Relaxed structures: F-43m CdTe(110) on Pn-3m SiC2N4(110)

2 cells of CdTe(110) on 1 of SiC2N4(110), with [001] along [001]; the film is strained by +1.7% and +1.7% in the plane and −1.5% along its normal. The learned potential PET-MAD placed the film on the substrate, for up to three pairs of terminations. DFT then relaxed up to 6 Å on each side of the interface, with the rest of the substrate held and the rest of the film rigid, and the same atoms of each slab alone.

The interface (16 C, 20 Cd, 32 N, 8 Si and 20 Te atoms), relaxed in r2SCAN+rVV10:
96
Lattice="6.6394 0 0 0 9.3895 0 0 0 53.76" pbc="T T F"
N 1.834 4.974 6.812
C 1.459 5.056 7.929
N 1.134 5.14 9.154
N 4.663 1.501 10.035
C 5.068 2.673 10.151
N 5.552 3.739 10.222
N 5.458 6.465 10.174
Si 6.593 5.148 10.258
C 4.733 7.362 10.389
N 3.877 8.237 10.633
Si 3.689 0.442 10.787
N 2.428 1.003 11.688
N 0.524 5.235 11.848
C 1.696 0.453 12.512
C 1.457 4.982 12.574
N 0.966 0 13.32
N 2.354 4.695 13.32
Si 0 0 14.686
N 5.674 1.366 14.686
C 4.98 2.347 14.686
N 4.286 3.329 14.686
Si 3.32 4.695 14.686
N 4.286 6.061 14.686
C 4.98 7.042 14.686
N 5.674 8.024 14.686
N 0.966 0 16.052
N 2.354 4.695 16.052
C 1.66 0 17.033
C 1.66 4.695 17.033
N 2.354 0 18.015
N 0.966 4.695 18.015
Si 3.32 0 19.38
N 4.286 1.366 19.38
C 4.98 2.347 19.38
N 5.674 3.329 19.38
Si 0 4.695 19.38
N 5.674 6.061 19.38
C 4.98 7.042 19.38
N 4.286 8.024 19.38
N 2.289 9.387 20.713
N 0.971 4.678 20.758
C 1.276 0.5 21.132
N 0.254 0.993 21.558
C 1.513 4.749 21.824
N 4.76 9.106 22.725
N 2.044 4.771 22.918
Si 6.102 0.729 23.047
N 4.801 4.471 22.953
C 4.262 8.035 22.972
C 5.185 3.357 23.23
N 3.667 6.996 23.158
N 5.595 2.279 23.613
Si 3.477 5.384 23.572
N 0.475 0.094 24.213
C 0.391 8.281 24.57
N 0.299 7.15 24.95
Te 3.54 0.061 26.039
Te 3.691 4.929 26.081
Cd 5.056 2.328 26.289
Cd 5.295 7.299 26.472
Cd 2.076 0.253 28.372
Te 0.325 2.543 28.365
Cd 1.858 4.907 28.482
Te 0.443 7.305 28.608
Te 3.659 0.216 30.713
Cd 5.279 2.563 30.714
Te 3.659 4.91 30.713
Cd 5.279 7.258 30.714
Cd 1.96 0.216 32.988
Te 0.339 2.563 32.987
Cd 1.96 4.911 32.988
Te 0.339 7.258 32.987
Te 3.659 0.216 35.261
Cd 5.279 2.563 35.262
Te 3.659 4.91 35.261
Cd 5.279 7.258 35.262
Cd 1.96 0.216 37.536
Te 0.339 2.563 37.535
Cd 1.96 4.911 37.536
Te 0.339 7.258 37.535
Te 3.659 0.216 39.809
Cd 5.279 2.563 39.81
Te 3.659 4.91 39.809
Cd 5.279 7.258 39.81
Cd 1.96 0.216 42.084
Te 0.339 2.563 42.082
Cd 1.96 4.911 42.084
Te 0.339 7.258 42.082
Te 3.702 0.229 44.323
Te 3.702 4.924 44.323
Cd 5.326 2.578 44.428
Cd 5.326 7.272 44.428
Cd 1.486 0.233 46.01
Cd 1.486 4.928 46.01
Te 0.202 2.579 46.792
Te 0.202 7.274 46.792

The strained slab of F-43m CdTe(110) alone (20 Cd and 20 Te atoms), relaxed in r2SCAN+rVV10:
40
Lattice="6.6394 0 0 0 9.3895 0 0 0 34.56" pbc="T T F"
Te 3.503 0.15 6.885
Te 3.503 4.844 6.887
Cd 4.795 2.498 7.662
Cd 4.796 7.193 7.66
Cd 1.995 0.145 9.252
Cd 1.994 4.839 9.253
Te 0.367 2.491 9.357
Te 0.367 7.186 9.357
Te 3.645 0.134 11.595
Cd 5.265 2.482 11.597
Te 3.645 4.829 11.595
Cd 5.265 7.176 11.597
Cd 1.945 0.134 13.87
Te 0.325 2.482 13.869
Cd 1.945 4.829 13.87
Te 0.325 7.176 13.869
Te 3.645 0.134 16.143
Cd 5.265 2.482 16.144
Te 3.645 4.829 16.143
Cd 5.265 7.176 16.144
Cd 1.945 0.134 18.418
Te 0.325 2.482 18.417
Cd 1.945 4.829 18.418
Te 0.325 7.176 18.417
Te 3.645 0.134 20.691
Cd 5.265 2.482 20.692
Te 3.645 4.829 20.691
Cd 5.265 7.176 20.692
Cd 1.945 0.134 22.966
Te 0.325 2.482 22.965
Cd 1.945 4.829 22.966
Te 0.325 7.176 22.965
Te 3.688 0.147 25.206
Te 3.688 4.842 25.206
Cd 5.312 2.496 25.31
Cd 5.312 7.191 25.31
Cd 1.472 0.151 26.892
Cd 1.472 4.846 26.892
Te 0.187 2.498 27.675
Te 0.187 7.192 27.675
